Relaxed point defects in Zn6VP3O16 (P1)

Each is one defect in a periodic cell, named by the atoms that it adds and removes. Nearby atoms may have rearranged, and its site needn't be the most stable one. Unless it was free, the lattice is the bulk crystal's, which may come from another functional.

Li in place of one Zn atom (LiO48P9V3Zn17, charge +1, atomic moments summing to 1.8 μB), loosely relaxed in r2SCAN:
78
Lattice="-5.3471 -8.2924 0.0195 2.5834 -6.0055 7.6155 -8.0379 2.3235 7.6209" pbc="T T T"
O -2.957 -4.703 1.619
O -4.632 -8.932 1.759
Zn -4.802 -4.078 1.875
O -1.504 -1.46 2.533
O -5.865 -5.493 2.589
P -5.396 -9.554 2.955
V -2.2 -5.441 3.011
O 0.571 -2.666 3.24
O -4.681 -2.618 3.207
O -2.929 -6.992 3.312
O -8.215 -6.899 3.387
O -5.197 -0.366 4.149
O -5.238 -8.703 4.2
O -2.526 -4.473 4.318
O -7.742 -4.272 4.303
Zn -9.557 -7.167 4.805
Zn -4.233 -7.211 4.818
Zn -3.581 -2.964 4.838
Zn -3.613 -11.27 4.876
O -2.631 -9.715 5.381
O -2.598 -1.44 5.393
O -5.153 -5.674 5.473
O -10.421 -5.605 5.484
O 0.249 -5.71 5.63
O -4.843 -11.637 6.387
O -8.355 -7.503 6.402
O -2.978 -7.48 6.382
O -4.788 -3.393 6.365
O -10.076 -3.322 6.375
P -7.695 -8.895 6.64
P -2.367 -8.893 6.617
P -5.384 -4.805 6.684
P -10.685 -4.731 6.695
P -7.686 -0.528 6.67
P -0.057 -4.753 6.762
O -6.186 -0.56 6.898
O -6.243 -8.699 7.03
O -0.915 -8.742 7.025
O -6.83 -4.638 7.104
O -1.541 -4.606 7.063
Zn -10.289 -1.747 7.525
Zn -5.014 -10.065 7.566
Zn -8.076 -5.987 7.614
Zn -2.736 -5.976 7.637
Zn -4.943 -1.849 7.567
Li -2.83 -14.127 7.73
O -3.138 -9.527 7.839
O -8.45 -9.545 7.865
O -4.592 -5.373 7.921
O -9.893 -5.299 7.935
O -8.413 -1.243 7.874
O 0.691 -5.227 8.026
O -5.749 -2.375 9.234
O -5.764 -10.654 9.259
O -7.288 -6.648 9.307
O -1.935 -6.606 9.34
Zn -10.829 -6.07 9.536
Zn -7.587 -10.092 9.556
Zn -5.427 -6.08 9.609
Zn -0.067 -6.023 9.635
Zn -7.567 -1.803 9.552
O -9.564 -7.458 9.943
O -4.176 -7.443 10.074
O -3.277 -3.266 10.195
O -8.514 -3.305 10.394
P -8.167 -7.224 10.483
P -2.744 -7.231 10.532
V -4.905 -11.337 10.637
V -4.91 -3.099 10.606
O -7.529 -8.595 10.866
O -5.709 -4.638 10.898
O -8.094 -6.292 11.671
Zn -7.471 -4.496 11.768
O -10.54 -10.377 11.924
Zn -6.333 -8.89 12.438
O -5.551 -7.22 13.004
O -5.516 -5.074 14.195
O -9.544 -10.621 14.706

Li in place of one Zn atom (LiO48P9V3Zn17, charge +3), loosely relaxed in r2SCAN:
78
Lattice="-5.3471 -8.2924 0.0195 2.5834 -6.0055 7.6155 -8.0379 2.3235 7.6209" pbc="T T T"
O -4.573 -8.973 1.637
O -3.114 -5.01 1.783
O -5.926 -5.379 2.344
O -1.41 -1.359 2.603
P -5.27 -9.523 2.927
O -4.593 -2.516 3.07
V -2.305 -5.626 3.245
O 0.667 -2.652 3.18
O -8.22 -6.829 3.295
O -4.968 -8.626 4.095
O -7.698 -4.237 4.207
O -5.195 -0.388 4.237
O -2.525 -4.438 4.345
O -2.533 -7.419 4.353
Zn -9.538 -7.116 4.727
Zn -3.564 -11.372 4.806
Zn -3.657 -2.929 4.789
O -2.371 -9.964 5.289
O -2.653 -1.418 5.348
Li -5.382 -7.525 5.487
O 0.157 -5.614 5.519
O -5.134 -5.729 5.642
O -7.81 -1.42 5.61
O -2.522 -7.436 5.724
O -8.365 -7.448 6.342
O -4.824 -3.342 6.34
O -4.729 -11.624 6.38
P -2.16 -9.009 6.395
O -10.036 -3.412 6.437
P -7.758 -8.861 6.582
P -10.734 -4.809 6.551
P -5.41 -4.744 6.736
P -0.077 -4.703 6.705
P -7.72 -0.524 6.809
O -6.268 -8.657 6.887
O -0.769 -8.861 6.959
O -6.879 -4.563 7.105
O -1.516 -4.435 7.085
O -6.252 -0.288 7.314
Zn -5.009 -10.012 7.477
Zn -5.027 -1.822 7.521
O -3.149 -9.184 7.583
Zn -8.087 -5.931 7.601
Zn -2.841 -14.138 7.656
O -10.026 -5.575 7.737
Zn -10.288 -1.979 7.746
O -8.495 -9.469 7.832
O 0.678 -5.285 7.962
O -8.502 -1.177 8.012
O -4.655 -5.177 8.057
Zn -2.761 -4.767 8.475
Zn -10.826 -7.14 8.658
O -5.829 -10.557 9.154
O -5.842 -2.487 9.183
O -7.339 -6.643 9.299
Zn -2.242 -9.955 9.382
O -1.992 -6.368 9.405
Zn -7.624 -9.962 9.573
Zn -5.49 -6.124 9.625
Zn -7.633 -1.893 9.636
Zn -0.054 -6.028 9.657
O -3.258 -3.35 9.849
O -9.564 -7.523 10.016
O -4.175 -7.407 10.108
O -8.741 -3.29 10.389
V -4.934 -11.258 10.507
P -8.169 -7.207 10.52
P -2.748 -7.145 10.545
V -4.898 -3.183 10.49
O -7.474 -8.553 10.923
O -5.643 -4.68 10.975
O -8.067 -6.255 11.69
O -10.418 -10.405 11.759
Zn -6.26 -8.886 12.514
Zn -6.98 -4.872 12.484
O -7.911 -11.554 12.868
O -5.762 -5.153 14.104
O -9.604 -10.608 14.547

Li in place of one Zn atom (LiO48P9V3Zn17, charge +2, atomic moments summing to 0.9 μB), loosely relaxed in r2SCAN:
78
Lattice="-5.3471 -8.2924 0.0195 2.5834 -6.0055 7.6155 -8.0379 2.3235 7.6209" pbc="T T T"
O -1.427 -0.055 1.127
O -2.956 -4.492 1.855
Zn -4.954 -4.166 1.919
O -1.322 -1.014 2.096
O -5.897 -5.719 2.518
P -5.133 -9.381 2.816
V -2.058 -5.293 3.092
O 0.41 -2.566 3.107
O -4.78 -2.754 3.291
O -8.313 -6.913 3.432
O -2.792 -6.814 3.413
O -5.208 -8.528 4.022
O -7.713 -4.337 4.216
O -5.213 -0.507 4.263
O -1.953 -4.247 4.633
Zn -3.701 -11.289 4.792
Zn -9.645 -7.199 4.838
Zn -4.236 -7.139 4.9
Zn -3.68 -2.905 4.916
O -2.778 -9.738 5.33
O -0.082 -5.73 5.332
O -2.542 -1.449 5.346
O -4.891 -5.453 5.447
O -10.461 -5.615 5.561
P -0.866 -4.546 5.81
O 0.059 -3.307 5.954
O -8.325 -7.5 6.371
O -10.01 -3.293 6.395
O -3.096 -7.581 6.458
O -4.75 -3.279 6.509
P -2.484 -9.005 6.62
P -7.662 -8.886 6.594
P -7.719 -0.491 6.615
P -10.598 -4.692 6.736
P -5.312 -4.722 6.717
O -1.033 -8.852 7.019
O -6.198 -8.706 6.958
O -6.792 -4.643 7.01
O -1.657 -4.716 7.071
O -6.281 -0.349 7.068
Zn -5.134 -10.221 7.477
Zn -13.139 -5.928 7.527
Zn -7.981 -6.012 7.592
Zn -10.358 -1.772 7.572
Zn -4.958 -1.645 7.595
Zn -2.798 -6.118 7.745
O -3.235 -9.74 7.798
O -8.406 -9.527 7.831
O -8.539 -1.054 7.851
O -4.61 -5.372 7.962
O -9.774 -5.243 7.959
O -5.807 -10.823 9.175
O -12.299 -6.57 9.293
O -7.276 -6.644 9.334
O -5.729 -2.305 9.259
O -2.084 -6.747 9.417
Zn -7.521 -1.727 9.354
Zn -7.579 -10.12 9.53
Zn -5.413 -6.121 9.643
Zn -10.481 -5.882 9.67
Li -0.502 -5.917 9.737
O -9.513 -7.467 10.062
O -8.577 -3.196 10.095
O -4.297 -7.56 10.224
O -3.313 -3.21 10.287
P -8.082 -7.26 10.538
V -4.958 -11.459 10.596
P -2.85 -7.339 10.629
V -4.951 -3.086 10.648
O -7.446 -8.647 10.845
O -5.663 -4.658 10.916
O -7.98 -6.376 11.757
O -5.321 -2.159 12.011
Zn -6.241 -8.928 12.414
Zn -6.993 -4.87 12.362
O -5.411 -7.321 13.014
O -5.731 -5.066 13.96
O -9.446 -10.47 14.847

Li in place of one Zn atom (LiO48P9V3Zn17, atomic moments summing to 0.9 μB), loosely relaxed in r2SCAN:
78
Lattice="-5.3471 -8.2924 0.0195 2.5834 -6.0055 7.6155 -8.0379 2.3235 7.6209" pbc="T T T"
O -2.949 -4.696 1.629
O -4.638 -8.94 1.752
Zn -4.796 -4.089 1.883
O -1.506 -1.479 2.52
O -5.87 -5.489 2.603
P -5.406 -9.556 2.95
V -2.186 -5.444 3.014
O 0.573 -2.672 3.23
O -4.686 -2.623 3.211
O -2.917 -6.989 3.311
O -8.213 -6.9 3.385
O -5.232 -8.72 4.201
O -5.195 -0.373 4.152
O -2.512 -4.469 4.32
O -7.768 -4.281 4.311
Zn -9.565 -7.156 4.811
Zn -4.233 -7.23 4.811
Zn -3.569 -2.959 4.831
Zn -3.631 -11.266 4.872
O -2.616 -9.737 5.395
O -2.585 -1.443 5.401
O -5.14 -5.68 5.473
O -10.43 -5.6 5.492
O 0.201 -5.68 5.599
O -4.855 -11.632 6.389
O -8.339 -7.497 6.399
O -2.98 -7.494 6.383
O -4.774 -3.396 6.363
O -10.103 -3.317 6.376
P -7.691 -8.89 6.643
P -2.362 -8.905 6.624
P -5.371 -4.809 6.68
P -10.715 -4.733 6.7
P -7.677 -0.517 6.659
P -0.068 -4.753 6.759
O -6.181 -0.526 6.914
O -0.914 -8.74 7.038
O -6.243 -8.7 7.051
O -6.814 -4.637 7.107
O -1.549 -4.596 7.082
Zn -4.953 -1.839 7.549
Zn -10.283 -1.747 7.531
Zn -5.01 -10.069 7.572
Zn -8.083 -5.972 7.606
Zn -2.726 -5.987 7.636
Li -2.831 -14.136 7.726
O -3.133 -9.534 7.849
O -8.455 -9.535 7.865
O -4.583 -5.379 7.92
O -9.883 -5.282 7.937
O -8.404 -1.252 7.859
O 0.69 -5.235 8.011
O -5.744 -2.379 9.221
O -5.768 -10.651 9.264
O -7.291 -6.637 9.305
O -1.936 -6.613 9.341
Zn -10.844 -6.059 9.509
Zn -7.564 -1.799 9.539
Zn -7.589 -10.08 9.554
Zn -5.423 -6.085 9.607
Zn -0.06 -6.033 9.629
O -9.567 -7.437 9.952
O -4.174 -7.452 10.067
O -3.272 -3.258 10.194
O -8.503 -3.308 10.383
P -8.167 -7.21 10.484
P -2.746 -7.233 10.535
V -4.916 -11.344 10.645
V -4.906 -3.095 10.601
O -7.532 -8.587 10.86
O -5.697 -4.638 10.891
O -8.076 -6.29 11.679
Zn -7.443 -4.495 11.788
O -10.551 -10.372 11.913
Zn -6.355 -8.891 12.452
O -5.515 -7.243 12.997
O -5.568 -5.087 14.171
O -9.555 -10.615 14.751

Li in place of one Zn atom (LiO96P18V6Zn35, charge -1), loosely relaxed in r2SCAN:
156
Lattice="-8.0622 -5.9811 7.6321 -2.632 -10.6037 -7.5932 10.6214 -8.329 -0.0054" pbc="T T T"
Li 7.962 -18.9 -7.574
O 2.279 -14.15 -7.388
O 4.97 -15.293 -5.98
O -1.916 -11.26 -5.867
Zn 5.359 -18.988 -5.666
Zn 3.153 -14.695 -5.705
Zn -0.091 -10.676 -5.706
O 1.204 -12.032 -5.195
O -4.133 -12.089 -5.089
O 2.121 -16.155 -5.03
O 7.44 -16.145 -5.011
P -2.691 -11.848 -4.666
P 2.617 -11.833 -4.697
V 0.491 -16.004 -4.599
V 5.805 -16.017 -4.604
O 3.249 -13.232 -4.381
O -0.225 -17.572 -4.257
O 5.105 -17.59 -4.284
O -2.061 -13.257 -4.346
O -0.206 -9.281 -4.297
O 2.753 -19.283 -3.461
O 2.759 -10.966 -3.473
O -2.554 -10.997 -3.418
O -5.073 -14.978 -3.294
O 0.234 -14.995 -3.287
O 5.524 -15.017 -3.287
O 0.242 -6.723 -3.3
Zn -1.544 -17.801 -2.795
Zn 3.792 -17.817 -2.82
Zn -0.912 -13.564 -2.77
Zn 4.403 -13.574 -2.782
Zn -1.524 -9.514 -2.833
Zn 3.801 -9.51 -2.815
Zn -0.853 -5.265 -2.762
Zn -6.23 -13.569 -2.746
O 0.028 -20.322 -2.21
O -5.266 -12.012 -2.198
O 0.08 -12.03 -2.218
O 5.378 -12.029 -2.241
O -2.443 -16.258 -2.107
O 2.874 -16.282 -2.119
O -2.42 -7.97 -2.117
O 2.9 -7.968 -2.129
O -5.625 -18.077 -1.201
O -0.313 -18.089 -1.209
O -2.099 -13.971 -1.213
O 3.205 -13.985 -1.238
O -7.436 -13.939 -1.225
O -5.614 -9.777 -1.21
O -0.282 -9.791 -1.229
O 5.032 -9.803 -1.227
O -2.086 -5.673 -1.239
O 3.237 -5.679 -1.239
P 0.303 -19.502 -0.977
P -4.997 -11.187 -0.969
P 0.339 -11.198 -0.991
P 5.653 -11.213 -1.002
P 0.367 -2.871 -1.002
P -8.055 -15.361 -0.911
P -2.687 -15.387 -0.902
P 2.628 -15.405 -0.919
P -2.666 -7.089 -0.921
P 2.658 -7.097 -0.924
O -3.555 -19.334 -0.574
O 1.759 -19.344 -0.583
O 7.107 -11.064 -0.611
O -3.542 -11.027 -0.57
O 1.794 -11.036 -0.594
O 6.499 -6.93 -0.554
O 1.829 -2.73 -0.603
O -9.475 -15.257 -0.482
O 1.183 -15.253 -0.492
O -4.131 -15.233 -0.476
O -4.111 -6.937 -0.491
O 1.214 -6.949 -0.493
Zn -2.306 -12.388 -0.055
Zn 3.018 -12.408 -0.063
Zn -2.26 -4.079 -0.069
Zn 3.03 -4.092 -0.075
Zn -2.333 -20.716 -0.043
Zn -5.408 -16.561 0.041
Zn -0.06 -16.599 0.045
Zn 5.26 -16.607 0.028
Zn -7.639 -12.396 -0.05
Zn -0.036 -8.293 0.021
Zn 5.306 -8.29 0.014
O -0.464 -20.133 0.248
O 4.887 -11.857 0.218
O -0.432 -11.833 0.231
O -0.403 -3.548 0.213
O -1.895 -15.955 0.339
O 3.425 -15.961 0.323
O -7.218 -15.918 0.325
O -5.77 -11.818 0.253
O -1.869 -7.65 0.322
O 3.456 -7.661 0.313
O 8.747 -7.664 0.28
O -8.389 -12.96 1.647
O -3.074 -12.983 1.625
O 2.254 -13.004 1.611
O -3.032 -4.684 1.612
O 2.283 -4.695 1.618
O -4.6 -17.224 1.74
O 0.741 -17.234 1.743
O -4.56 -8.925 1.732
O 0.76 -8.941 1.725
O 6.094 -8.95 1.713
Zn 0.418 -20.687 1.926
Zn -4.892 -12.384 1.925
Zn 0.449 -12.389 1.913
Zn 5.776 -12.403 1.9
Zn 0.463 -4.064 1.889
Zn -2.744 -16.663 2.019
Zn 2.591 -16.645 2.026
Zn 2.62 -8.364 1.997
Zn -2.706 -8.344 2.011
O -1.483 -9.754 2.434
O 3.845 -9.764 2.416
O -6.805 -9.727 2.441
O -1.5 -18.042 2.463
O 4.736 -13.874 2.538
O -5.917 -13.847 2.59
O -0.606 -13.844 2.553
O -0.559 -5.547 2.564
P -5.387 -9.52 2.935
P -0.065 -9.541 2.928
P 5.266 -9.548 2.907
P -0.08 -17.825 2.954
V -7.552 -13.7 3.013
V -2.229 -13.694 3.001
V 3.112 -13.702 2.99
V -2.188 -5.389 2.993
O -4.76 -10.918 3.246
O 0.571 -10.932 3.241
O 5.894 -10.944 3.221
O 0.552 -19.224 3.257
O -2.948 -15.257 3.35
O -2.914 -6.949 3.346
O 2.38 -15.249 3.357
O 0.06 -8.665 4.145
O 0.06 -16.947 4.165
O -5.25 -8.65 4.153
O -2.495 -12.673 4.298
O 2.875 -12.659 4.272
Zn -4.246 -7.164 4.817
Zn 1.099 -15.485 4.893
Zn -3.621 -11.253 4.86
Zn 1.701 -11.298 4.877
O -7.93 -9.723 5.409
O -2.645 -9.705 5.385
O 0.126 -13.935 5.46
O -5.102 -5.6 5.461
O 0.475 -11.657 6.373
O -8.315 -7.471 6.417
P -2.379 -8.883 6.621
P -0.095 -13.091 6.699

W in place of one V atom (O48P9V2WZn18, charge -1), loosely relaxed in r2SCAN:
78
Lattice="-5.3471 -8.2924 0.0195 2.5834 -6.0055 7.6155 -8.0379 2.3235 7.6209" pbc="T T T"
O -2.95 -4.597 1.642
O -4.588 -9.004 1.657
Zn -4.772 -4.134 1.898
O -1.47 -1.483 2.435
O -5.933 -5.453 2.625
P -5.377 -9.568 2.897
O -3.194 -6.808 3.023
W -1.915 -5.383 3.115
O 0.61 -2.647 3.211
O -4.71 -2.642 3.264
O -8.265 -6.912 3.406
O -5.241 -8.652 4.094
O -5.229 -0.351 4.115
O -7.843 -4.322 4.33
O -2.166 -4.205 4.425
Zn -4.204 -7.163 4.672
Zn -9.61 -7.167 4.848
Zn -3.67 -11.289 4.859
Zn -3.556 -2.941 4.87
O -2.656 -9.75 5.411
O -5.015 -5.598 5.443
O -2.626 -1.35 5.369
O 0.412 -5.578 5.708
O -2.983 -7.468 6.314
O -8.37 -7.437 6.429
O -4.745 -3.357 6.431
O -4.82 -11.557 6.494
P -7.632 -0.545 6.51
P -2.366 -8.877 6.602
P -7.752 -8.847 6.649
P -5.314 -4.793 6.684
P -10.711 -4.718 6.666
P 0.028 -4.699 6.853
O -6.179 -0.34 6.93
O -0.911 -8.698 6.973
O -6.307 -8.678 7.083
O -6.768 -4.678 7.085
O -1.439 -4.638 7.238
Zn -4.997 -9.963 7.629
Zn -2.698 -6.023 7.634
Zn -5.112 -1.777 7.59
Zn -10.285 -1.714 7.575
Zn -8.053 -5.949 7.681
O -8.416 -1.165 7.713
O -8.551 -9.513 7.83
O -3.119 -9.45 7.87
O -4.55 -5.404 7.919
O -9.882 -5.278 7.895
O 0.831 -5.2 8.113
O -5.804 -10.671 9.246
O -5.976 -2.391 9.217
O -1.906 -6.677 9.336
O -7.28 -6.617 9.388
Zn -7.649 -10.174 9.451
Zn -10.796 -6.004 9.542
Zn -7.915 -1.926 9.548
Zn -5.398 -6.072 9.633
Zn -0.069 -6.038 9.7
O -4.162 -7.477 10.015
O -3.432 -3.269 10.038
O -9.539 -7.333 10.123
P -2.751 -7.26 10.533
V -5.041 -3.083 10.546
P -8.093 -7.281 10.569
V -4.978 -11.346 10.652
O -7.533 -8.727 10.747
O -5.683 -4.661 10.923
O -8.621 -4.168 11.105
O -10.556 -10.367 11.893
O -7.782 -6.626 11.894
Zn -7.13 -4.841 12.322
Zn -6.395 -8.847 12.413
O -5.21 -7.437 12.913
O -7.894 -11.589 13.069
O -5.692 -5.159 13.859
O -7.577 -9.298 13.964
O -9.567 -10.621 14.739
Zn -5.482 -3.715 15.167

W in place of one V atom (O48P9V2WZn18, atomic moments summing to 0.9 μB), loosely relaxed in r2SCAN:
78
Lattice="-5.3471 -8.2924 0.0195 2.5834 -6.0055 7.6155 -8.0379 2.3235 7.6209" pbc="T T T"
O -4.585 -8.95 1.709
O -3.08 -4.712 1.672
Zn -4.92 -4.127 1.925
O -1.469 -1.466 2.415
O -5.916 -5.594 2.619
P -5.396 -9.552 2.918
W -2.027 -5.355 3.112
O -4.768 -2.651 3.245
O 0.597 -2.651 3.196
O -8.283 -6.966 3.338
O -2.889 -7.014 3.314
O -5.252 -8.683 4.14
O -5.247 -0.382 4.156
O -7.813 -4.403 4.327
O -2.202 -4.011 4.276
Zn -9.58 -7.177 4.813
Zn -4.226 -7.227 4.806
Zn -3.64 -11.275 4.85
Zn -3.617 -2.873 4.858
O -2.656 -9.738 5.395
O -2.635 -1.324 5.363
O -10.488 -5.653 5.534
O 0.056 -5.719 5.509
O -4.993 -5.59 5.464
O -4.871 -11.691 6.367
O -3.009 -7.51 6.405
O -8.318 -7.414 6.411
O -4.766 -3.322 6.401
P -2.395 -8.924 6.636
P -7.694 -8.822 6.627
P -7.7 -0.581 6.63
P -10.718 -4.754 6.717
P -5.33 -4.755 6.679
P -0.117 -4.803 6.698
O -0.945 -8.767 7.045
O -6.231 -8.68 7.006
O -6.247 -0.408 7.032
O -6.79 -4.627 7.053
O -1.549 -4.629 7.16
Zn -5.056 -10.1 7.536
Zn 2.547 -5.993 7.617
Zn -8.057 -5.919 7.646
Zn -10.339 -1.79 7.594
Zn -4.972 -1.737 7.557
Zn -2.764 -6.016 7.661
O -3.179 -9.567 7.844
O -8.449 -9.478 7.847
O 0.711 -5.356 7.921
O -4.583 -5.333 7.94
O -8.458 -1.24 7.856
O -9.892 -5.278 7.959
O -5.779 -10.672 9.236
O -5.684 -2.383 9.233
O -1.969 -6.666 9.35
O -7.287 -6.599 9.341
Zn -7.591 -10.053 9.531
Zn -7.501 -1.796 9.485
Zn -10.767 -6.086 9.576
Zn -0.115 -6.075 9.609
Zn -5.429 -6.047 9.619
O -9.521 -7.455 10.035
O -4.22 -7.462 10.048
O -8.304 -3.344 10.34
O -3.235 -3.215 10.252
P -2.804 -7.255 10.549
P -8.112 -7.207 10.539
V -4.971 -11.411 10.623
V -4.88 -3.094 10.639
O -7.458 -8.589 10.855
O -5.575 -4.672 10.977
O -8.008 -6.324 11.753
O -10.553 -10.396 11.975
Zn -6.956 -4.853 12.386
Zn -6.334 -8.96 12.465
O -5.371 -7.412 13.014
O -7.568 -9.342 13.994
O -5.757 -5.185 14.016
O -9.573 -10.616 14.785

W in place of one V atom (O96P18V5WZn36, charge +1), loosely relaxed in r2SCAN:
156
Lattice="-8.0622 -5.9811 7.6321 -2.632 -10.6037 -7.5932 10.6214 -8.329 -0.0054" pbc="T T T"
Zn 7.96 -18.913 -7.584
O 2.284 -14.172 -7.372
O 4.996 -15.317 -5.978
O -1.883 -11.254 -5.87
Zn 3.17 -14.715 -5.691
Zn -0.021 -10.811 -5.653
Zn 5.298 -18.989 -5.609
O -4.12 -12.085 -5.166
O 1.243 -12.119 -5.162
O 2.138 -16.178 -5.022
O 7.483 -16.178 -5.026
P -2.705 -11.873 -4.672
P 2.661 -11.866 -4.678
V 0.505 -16.021 -4.598
V 5.839 -16.03 -4.605
O -2.05 -13.253 -4.366
O 3.31 -13.249 -4.366
O -0.23 -17.578 -4.262
O 5.122 -17.59 -4.261
O -0.205 -9.334 -4.253
O -2.583 -11 -3.451
O 2.763 -10.97 -3.473
O 2.756 -19.288 -3.437
O -5.082 -15.005 -3.267
O 0.241 -15.009 -3.29
O 5.575 -15.015 -3.302
O 0.229 -6.636 -3.262
Zn -1.573 -17.796 -2.81
Zn 3.78 -17.803 -2.814
Zn -6.217 -13.58 -2.757
Zn -0.894 -13.589 -2.758
Zn 4.44 -13.589 -2.751
Zn 3.826 -9.527 -2.797
Zn -1.621 -9.574 -2.697
Zn -0.955 -5.177 -2.729
O 0.041 -20.317 -2.23
O -5.258 -12.018 -2.222
O 0.058 -12.02 -2.234
O 5.402 -12.029 -2.228
O 2.835 -7.994 -2.167
O -2.468 -16.258 -2.116
O 2.882 -16.273 -2.111
O -2.388 -7.928 -2.129
O 3.223 -5.706 -1.262
O -5.65 -18.088 -1.178
O -0.328 -18.081 -1.224
O -7.427 -13.962 -1.199
O -2.117 -13.97 -1.235
O 3.221 -13.976 -1.229
O -5.594 -9.777 -1.223
O -0.284 -9.795 -1.224
O 5.045 -9.801 -1.222
O -2.096 -5.654 -1.202
P 0.286 -19.488 -1
P -4.982 -11.187 -0.999
P 0.35 -11.206 -0.998
P 5.67 -11.21 -0.991
P 0.383 -2.891 -0.985
P -8.013 -15.372 -0.853
P -2.704 -15.385 -0.911
P 2.638 -15.393 -0.913
P -2.668 -7.081 -0.906
P 2.627 -7.118 -0.948
O -3.565 -19.329 -0.569
O 1.738 -19.32 -0.578
O -3.526 -11.041 -0.592
O 1.805 -11.038 -0.617
O 7.125 -11.047 -0.596
O 1.837 -2.74 -0.584
O -4.145 -15.229 -0.469
O 1.193 -15.238 -0.483
O 1.185 -6.953 -0.516
O 6.522 -6.956 -0.504
O -4.118 -6.948 -0.499
O -9.454 -15.216 -0.417
Zn -2.363 -20.718 -0.061
Zn -2.272 -12.399 -0.067
Zn 3.025 -12.402 -0.052
Zn -7.628 -12.333 -0.147
Zn 3.051 -4.136 -0.073
Zn -5.383 -16.587 0.049
Zn -0.061 -16.582 0.021
Zn 5.258 -16.615 0.039
Zn -0.043 -8.299 0.046
Zn 5.282 -8.304 0.032
Zn -2.273 -4.068 -0.02
O -0.489 -20.138 0.212
O 4.9 -11.85 0.228
O -5.761 -11.822 0.228
O -0.409 -11.845 0.227
O -0.393 -3.537 0.228
O 3.434 -15.955 0.331
O -1.9 -15.946 0.326
O -1.881 -7.66 0.327
O 3.429 -7.692 0.28
O 8.765 -7.667 0.31
O -7.21 -15.895 0.412
O -8.416 -12.954 1.607
O -3.02 -12.99 1.621
O 2.28 -12.99 1.639
O -3.04 -4.687 1.642
O 2.295 -4.708 1.617
O -4.594 -17.239 1.747
O 0.734 -17.234 1.728
O 0.752 -8.951 1.73
O 6.073 -8.952 1.73
O -4.573 -8.949 1.741
Zn 0.315 -20.639 1.898
Zn 0.457 -12.4 1.916
Zn 5.766 -12.405 1.911
Zn -4.781 -12.294 1.855
Zn 0.478 -4.12 1.902
Zn -2.733 -16.658 2.002
Zn 2.595 -16.661 2.002
Zn -2.715 -8.368 2.017
Zn 2.61 -8.37 1.991
O -1.504 -18.058 2.446
O -1.492 -9.776 2.434
O 3.833 -9.766 2.44
O -6.822 -9.756 2.452
O -0.571 -13.861 2.6
O 4.746 -13.867 2.604
O -5.841 -13.794 2.571
O -0.569 -5.568 2.574
P -0.086 -17.829 2.929
P -0.075 -9.552 2.931
P 5.251 -9.553 2.934
P -5.404 -9.532 2.946
W -7.547 -13.691 3.015
V -2.202 -13.707 3.017
V 3.114 -13.709 3.019
V -2.196 -5.409 3.012
O 0.558 -19.232 3.233
O 0.567 -10.942 3.243
O 5.884 -10.949 3.241
O -2.939 -15.264 3.35
O -4.775 -10.933 3.26
O 2.394 -15.274 3.353
O -2.923 -6.969 3.352
O 0.044 -8.676 4.149
O 0.056 -16.982 4.164
O -5.27 -8.662 4.164
O -2.483 -12.693 4.32
O 2.853 -12.71 4.339
Zn 1.083 -15.507 4.818
Zn 1.71 -11.281 4.847
Zn -4.237 -7.194 4.819
Zn -3.608 -11.264 4.864
O -7.934 -9.691 5.406
O -2.659 -9.705 5.395
O 0.153 -13.984 5.509
O -5.129 -5.666 5.561
O 0.491 -11.679 6.374
O -8.303 -7.466 6.413
P -2.389 -8.892 6.635
P -0.096 -13.094 6.697

Ru in place of one V atom (O48P9RuV2Zn18, charge -3), loosely relaxed in r2SCAN:
78
Lattice="-5.3471 -8.2924 0.0195 2.5834 -6.0055 7.6155 -8.0379 2.3235 7.6209" pbc="T T T"
Zn -0.002 -0.03 0.036
O -4.428 -8.962 1.658
Zn -4.55 -4.494 2.095
O -2.736 -3.971 2.073
O -3.5 -6.367 2.581
O -6.1 -5.45 2.627
O -1.311 -1.189 2.61
Ru -1.656 -5.496 2.948
P -5.181 -9.391 2.962
O -8.437 -6.849 3.333
O -4.864 -2.702 3.329
O 0.653 -2.554 3.263
O -4.821 -8.491 4.117
O -7.952 -4.281 4.376
Zn -4.007 -6.66 4.495
O -2.769 -4.992 4.543
Zn -3.46 -3.252 4.661
Zn -9.747 -7.186 4.79
Zn -3.64 -11.263 4.897
O -2.723 -1.564 5.314
O -2.487 -9.873 5.454
O -5.416 -5.833 5.574
O 0.15 -5.73 5.775
O -8.37 -7.564 6.265
O -4.843 -3.477 6.322
O -2.905 -7.578 6.359
O -4.849 -11.642 6.472
P -7.789 -8.994 6.533
O -10.16 -3.297 6.466
P -7.666 -0.516 6.529
P -10.727 -4.744 6.626
P -2.283 -8.977 6.657
P -5.435 -4.861 6.717
O -6.173 -0.395 6.83
O -6.341 -8.858 6.95
P -0.04 -4.754 6.884
O -0.826 -8.813 7.033
O -6.836 -4.662 7.283
O -1.469 -4.613 7.385
Zn -5.132 -1.884 7.446
Zn -4.93 -9.991 7.636
Zn -8.075 -6.091 7.553
Zn -2.694 -6.094 7.586
O -9.908 -5.46 7.747
O -8.601 -9.545 7.767
O -8.373 -1.107 7.79
O -3.052 -9.596 7.892
O -4.543 -5.412 7.902
Zn -10.259 -1.792 7.878
O 0.826 -5.23 8.113
O -5.883 -2.351 9.172
O -5.876 -10.52 9.255
O -1.909 -6.774 9.333
O -7.291 -6.696 9.303
Zn -7.712 -10.002 9.45
Zn -5.423 -6.106 9.567
Zn -10.678 -5.615 9.613
Zn -7.773 -1.791 9.629
Zn -0.123 -6.035 9.708
O -4.211 -7.53 9.92
O -9.597 -7.171 10.081
O -3.399 -3.145 10.091
P -2.815 -7.342 10.505
P -8.157 -7.158 10.543
V -5.034 -3.099 10.529
V -5.122 -11.28 10.66
O -7.916 -3.644 10.683
O -7.682 -8.619 10.852
O -5.475 -4.746 10.913
O -2.775 -6.354 11.651
O -7.852 -6.359 11.775
O -5.34 -2.171 11.901
Zn -7.024 -4.662 12.224
Zn -6.513 -8.828 12.479
O -7.923 -11.512 12.95
O -5.373 -7.386 12.94
O -5.67 -5.103 13.899
O -9.583 -10.635 14.69
